Relaxed structures from a DFT study of Ge on Al's site next to a vacancy of O in Al2O3 (R-3c)

They can include metastable forms and reference structures, such as a clean host or a free molecule. Learned potentials proposed many of the starting structures, and made any amorphous part.

A periodic cell (Al75GeO113, net moment 1 μB), relaxed in r2SCAN:
189
Lattice="4.7594 10.9914 -4.332 7.1392 -9.6175 -4.332 -11.8986 -1.3739 -4.332" pbc="T T T"
O -0.728 -1.489 -11.914
O 1.664 0.093 -11.892
O -0.923 1.373 -11.905
Al -0.001 0.008 -11.078
Al 0.002 -2.741 -10.585
Al -2.376 1.377 -10.59
Al 2.373 1.377 -10.587
O 3.107 -2.855 -9.753
O 5.49 -1.262 -9.75
O 5.489 1.262 -9.751
O -1.62 -5.339 -9.729
O -3.828 -4.112 -9.746
O 0.924 -4.115 -9.743
O -1.649 -2.846 -9.745
O -4.033 -1.264 -9.749
O 0.728 -1.262 -9.745
O -1.459 0.002 -9.744
O 3.304 0.003 -9.747
O -4.033 1.259 -9.742
O 0.729 1.26 -9.739
O -1.653 2.86 -9.738
O 3.11 2.858 -9.745
O -3.841 4.122 -9.74
O 0.924 4.122 -9.737
O -1.651 5.385 -9.74
Al -4.758 -5.476 -8.878
Al 0.02 -5.484 -8.887
Al -2.382 -1.365 -8.908
Al 2.38 -1.372 -8.912
Al 7.137 -1.369 -8.907
Al -4.759 2.746 -8.907
Al -0.001 2.747 -8.913
Al 4.761 2.747 -8.913
Al -2.38 6.869 -8.908
Al -4.767 -8.236 -8.503
Al -2.373 -4.106 -8.403
Al 2.377 -4.114 -8.418
Al -4.762 0.002 -8.424
Al -0.003 -0.002 -8.427
Al 4.761 -0.004 -8.426
Al 9.52 0.001 -8.425
Al -2.383 4.122 -8.424
Al 2.382 4.122 -8.426
Al -4.76 8.236 -8.419
O -0.917 -9.615 -7.587
O -3.109 -8.368 -7.571
O -0.737 -6.757 -7.586
O -5.48 -6.747 -7.564
O 1.456 -5.496 -7.58
O -5.491 -4.223 -7.578
O -0.722 -4.227 -7.57
O 4.006 -4.223 -7.585
O -3.111 -2.628 -7.577
O 1.647 -2.632 -7.581
O 6.412 -2.626 -7.585
O -5.682 -1.373 -7.582
O -0.923 -1.374 -7.581
O 3.839 -1.376 -7.583
O 8.599 -1.38 -7.586
O -3.115 -0.11 -7.586
O 1.65 -0.112 -7.583
O 6.412 -0.109 -7.584
O -5.501 1.485 -7.58
O -0.73 1.484 -7.581
O 4.034 1.482 -7.588
O 8.789 1.479 -7.58
O -3.307 2.747 -7.578
O 1.457 2.747 -7.581
O 6.217 2.746 -7.58
O -5.498 4.007 -7.576
O -0.728 4.008 -7.576
O 4.032 4.009 -7.579
O 8.771 4.004 -7.55
O -7.876 5.599 -7.579
O -3.113 5.607 -7.583
O 1.647 5.601 -7.571
O -5.685 6.862 -7.581
O -0.922 6.875 -7.585
O -3.108 8.131 -7.582
O -3.288 -5.458 -7.539
Al 2.382 1.372 -6.767
Al -7.13 -6.875 -6.745
Al -2.392 -6.874 -6.744
Al 2.389 -6.865 -6.733
Al 4.758 -2.764 -6.743
Al -4.762 -2.747 -6.736
Al 0 -2.744 -6.736
Al 9.517 -2.732 -6.73
Al -7.154 1.363 -6.742
Al -2.383 1.37 -6.745
Al 7.145 1.372 -6.741
Al -4.76 5.495 -6.737
Al -0.011 5.5 -6.748
Al 4.765 5.494 -6.744
Al -2.382 9.62 -6.742
Al 2.381 -9.616 -6.256
Al -7.143 -1.381 -6.256
Al -2.386 -1.379 -6.261
Al 2.384 -1.383 -6.265
Al 7.137 -1.373 -6.257
Al -4.769 2.745 -6.258
Al -0.006 2.741 -6.268
Al 4.774 2.743 -6.27
Al -2.384 6.875 -6.264
Al 2.38 6.873 -6.263
Al 7.143 6.866 -6.257
Al -4.759 -5.498 -6.249
Al -0.003 -5.497 -6.247
Al 4.805 -5.532 -6.241
Al -9.495 2.827 -6.154
O 3.104 -8.138 -5.409
O 0.92 -6.87 -5.415
O -1.648 -5.609 -5.405
O 3.112 -5.611 -5.417
O -8.789 -4.015 -5.415
O -4.035 -4.007 -5.406
O 0.732 -4.014 -5.41
O 5.496 -4.007 -5.414
O -1.459 -2.751 -5.415
O -6.22 -2.748 -5.416
O 3.302 -2.748 -5.414
O -8.785 -1.493 -5.413
O -4.036 -1.485 -5.416
O 0.733 -1.493 -5.419
O 5.491 -1.488 -5.418
O -6.423 0.114 -5.417
O -1.663 0.101 -5.432
O 3.118 0.106 -5.427
O -8.626 1.37 -5.444
O -3.849 1.371 -5.418
O 0.916 1.365 -5.415
O 5.681 1.37 -5.418
O -6.426 2.637 -5.417
O -1.652 2.634 -5.41
O 3.115 2.633 -5.438
O -4.039 4.231 -5.419
O 0.737 4.205 -5.384
O 5.481 4.229 -5.408
O -1.458 5.505 -5.443
O 3.307 5.503 -5.416
O 0.735 6.749 -5.407
O 5.489 6.753 -5.413
O 3.108 8.348 -5.413
O 0.919 9.612 -5.419
O 5.637 -6.856 -5.335
O 7.965 -5.536 -5.284
Al 4.763 -8.239 -4.565
Al -2.382 -4.123 -4.577
Al 2.388 -4.129 -4.578
Al -9.518 -0.013 -4.556
Al -4.77 -0.005 -4.573
Al -0.016 -0.033 -4.584
Al 4.775 -0.012 -4.577
Al -2.394 4.138 -4.577
Al 2.419 4.134 -4.61
Al 4.758 8.239 -4.573
Al 2.386 -6.872 -4.089
Al 0.005 -2.765 -4.087
Al 4.758 -2.754 -4.093
Al -4.761 -2.747 -4.092
Al 2.411 1.331 -4.141
Al -7.136 1.378 -4.086
Al -2.409 1.37 -4.103
Al -0.008 5.517 -4.102
Al 4.763 5.498 -4.089
O -5.494 -1.263 -3.253
O 4.03 -1.265 -3.253
O -3.311 -0.008 -3.253
O 1.458 -0.002 -3.255
O -0.77 1.167 -3.283
O -5.489 1.267 -3.25
O 4.034 1.254 -3.258
O -0.992 4.21 -3.295
O 1.651 -5.388 -3.247
O -0.924 -4.13 -3.248
O 3.84 -4.126 -3.248
O -3.111 -2.863 -3.247
O 1.654 -2.865 -3.248
O -0.726 -1.292 -3.247
O -3.107 2.853 -3.25
O 3.797 4.105 -3.242
O 1.644 5.326 -3.228
Ge 0.283 2.713 -2.751
Al -2.38 -1.376 -2.41
Al 2.38 -1.379 -2.405
Al -0.006 -0.013 -1.904
O 0.924 -1.389 -1.083
O -1.658 -0.121 -1.083
O 0.748 1.411 -1.028

A periodic cell (Al75GeO113, charge -1), relaxed in r2SCAN:
189
Lattice="4.7594 10.9914 -4.332 7.1392 -9.6175 -4.332 -11.8986 -1.3739 -4.332" pbc="T T T"
O -0.737 -1.488 -11.904
O 1.651 0.112 -11.916
O -0.918 1.376 -11.919
Al -0.001 0 -11.072
Al 0.004 -2.747 -10.585
Al -2.378 1.375 -10.588
Al 2.377 1.375 -10.592
O -1.658 -5.385 -9.754
O 3.101 -2.861 -9.756
O -4.02 -1.26 -9.755
O 0.729 -1.264 -9.753
O 5.487 -1.259 -9.755
O -1.457 -0.001 -9.753
O 3.301 0.003 -9.757
O 0.727 1.262 -9.759
O -1.65 2.864 -9.752
O 3.107 2.861 -9.758
O -3.84 -4.112 -9.74
O 0.917 -4.127 -9.746
O -1.647 -2.859 -9.747
O -4.021 1.266 -9.747
O 5.486 1.267 -9.75
O -3.837 4.122 -9.747
O 0.92 4.119 -9.749
O -1.654 5.388 -9.742
Al -4.774 -5.473 -8.886
Al -0.007 -5.5 -8.909
Al -2.377 -1.371 -8.904
Al 2.379 -1.369 -8.907
Al 7.13 -1.37 -8.902
Al -4.752 2.743 -8.905
Al 0.003 2.742 -8.907
Al 4.754 2.75 -8.907
Al -2.384 6.873 -8.904
Al -4.76 -8.233 -8.429
Al -2.378 -4.126 -8.423
Al 2.374 -4.121 -8.423
Al -4.768 -0.017 -8.414
Al 0.007 0.004 -8.418
Al 4.746 0.009 -8.413
Al 9.515 0.005 -8.419
Al -2.377 4.125 -8.424
Al 2.378 4.107 -8.416
Al -4.772 8.242 -8.425
O -0.923 -9.618 -7.586
O -3.108 -8.355 -7.587
O -5.494 -6.757 -7.566
O -0.731 -6.765 -7.592
O -3.301 -5.488 -7.57
O 1.457 -5.499 -7.585
O -5.493 -4.24 -7.575
O -0.727 -4.24 -7.587
O 4.02 -4.231 -7.581
O -3.09 -2.645 -7.578
O 1.644 -2.644 -7.588
O 6.408 -2.632 -7.582
O -5.606 -1.426 -7.582
O -0.92 -1.374 -7.585
O 3.843 -1.404 -7.627
O 8.592 -1.362 -7.578
O -3.106 -0.114 -7.581
O 1.65 -0.116 -7.597
O 6.405 -0.107 -7.583
O -5.45 1.504 -7.574
O -0.754 1.491 -7.612
O 4.032 1.503 -7.594
O 8.789 1.491 -7.582
O 1.446 2.742 -7.592
O -3.291 2.759 -7.579
O 6.225 2.753 -7.585
O -5.489 4.013 -7.58
O -0.732 4.019 -7.582
O 4.049 4.036 -7.617
O 8.793 4.014 -7.582
O -7.865 5.603 -7.579
O -3.112 5.608 -7.583
O 1.649 5.601 -7.58
O -5.682 6.864 -7.571
O -0.928 6.87 -7.582
O -3.114 8.135 -7.586
Al 4.761 5.501 -6.75
Al -7.141 -6.867 -6.739
Al -2.381 -6.87 -6.741
Al 2.383 -6.865 -6.737
Al -4.736 -2.765 -6.739
Al -0.001 -2.752 -6.739
Al 4.755 -2.744 -6.742
Al 9.519 -2.728 -6.736
Al -7.097 1.391 -6.726
Al -2.379 1.371 -6.742
Al 7.138 1.378 -6.734
Al -4.76 5.497 -6.738
Al -0.005 5.501 -6.741
Al -2.38 9.618 -6.737
Al 2.382 1.366 -6.643
Al -4.763 -5.504 -6.25
Al 0 -5.5 -6.258
Al 4.762 -5.492 -6.253
Al -7.091 -1.365 -6.261
Al -2.377 -1.375 -6.254
Al 2.38 -1.376 -6.272
Al -0.01 2.75 -6.273
Al -9.57 2.763 -6.274
Al -4.742 2.751 -6.257
Al 4.763 2.757 -6.271
Al -2.386 6.874 -6.256
Al 2.374 6.88 -6.262
Al 7.137 6.862 -6.259
Al 2.374 -9.609 -6.25
Al 7.13 -1.366 -6.249
O 3.175 0.057 -5.539
O -8.607 1.366 -5.451
O 0.836 1.352 -5.492
O 3.106 2.757 -5.521
O 3.113 -8.129 -5.411
O 0.925 -6.872 -5.422
O 5.686 -6.863 -5.415
O -1.653 -5.61 -5.423
O 3.109 -5.607 -5.415
O 7.853 -5.574 -5.359
O -8.792 -4.017 -5.415
O -4.031 -4.018 -5.413
O 0.726 -4.022 -5.417
O 5.483 -4.005 -5.412
O -6.211 -2.752 -5.407
O -1.464 -2.762 -5.426
O 3.295 -2.757 -5.422
O -8.788 -1.483 -5.436
O -4.017 -1.492 -5.398
O 0.718 -1.506 -5.428
O 5.487 -1.485 -5.415
O -6.379 0.117 -5.361
O -1.659 0.11 -5.417
O -3.831 1.378 -5.41
O 5.696 1.383 -5.425
O -6.406 2.64 -5.42
O -1.658 2.647 -5.418
O -4.032 4.236 -5.415
O 0.719 4.24 -5.41
O 5.495 4.24 -5.416
O -1.465 5.502 -5.417
O 3.31 5.527 -5.423
O 0.721 6.764 -5.42
O 5.49 6.757 -5.413
O 3.096 8.352 -5.404
O 0.914 9.621 -5.413
Al 4.765 -8.237 -4.575
Al -2.38 -4.13 -4.577
Al 2.376 -4.122 -4.575
Al -9.516 -0.003 -4.583
Al -4.739 0.001 -4.558
Al 0.006 -0.011 -4.584
Al 4.712 0.028 -4.587
Al -2.384 4.128 -4.571
Al 2.388 4.169 -4.613
Al 4.75 8.234 -4.563
Al 2.382 -6.872 -4.092
Al -4.765 -2.748 -4.09
Al -0.01 -2.742 -4.087
Al 4.753 -2.731 -4.096
Al -7.127 1.363 -4.086
Al -2.366 1.379 -4.09
Al -0.005 5.502 -4.09
Al 4.765 5.494 -4.097
Ge 2.261 1.569 -3.747
O -0.927 -4.122 -3.254
O -0.813 -1.3 -3.26
O 4.024 -1.258 -3.253
O 3.819 4.105 -3.264
O 1.651 5.433 -3.268
O 1.655 -5.393 -3.249
O 3.839 -4.119 -3.249
O -3.126 -2.872 -3.243
O 1.644 -2.89 -3.244
O -5.484 -1.265 -3.238
O 1.303 -0.209 -3.207
O -3.306 0.01 -3.242
O -5.483 1.271 -3.234
O -0.723 1.269 -3.249
O 4.311 1.254 -3.203
O -3.108 2.861 -3.248
O -0.946 4.15 -3.246
Al -2.409 -1.382 -2.407
Al 2.38 -1.401 -2.405
Al 0.04 2.794 -2.43
Al -0.023 -0.034 -1.921
O -1.661 -0.113 -1.077
O 0.739 1.48 -1.098
O 0.908 -1.396 -1.038
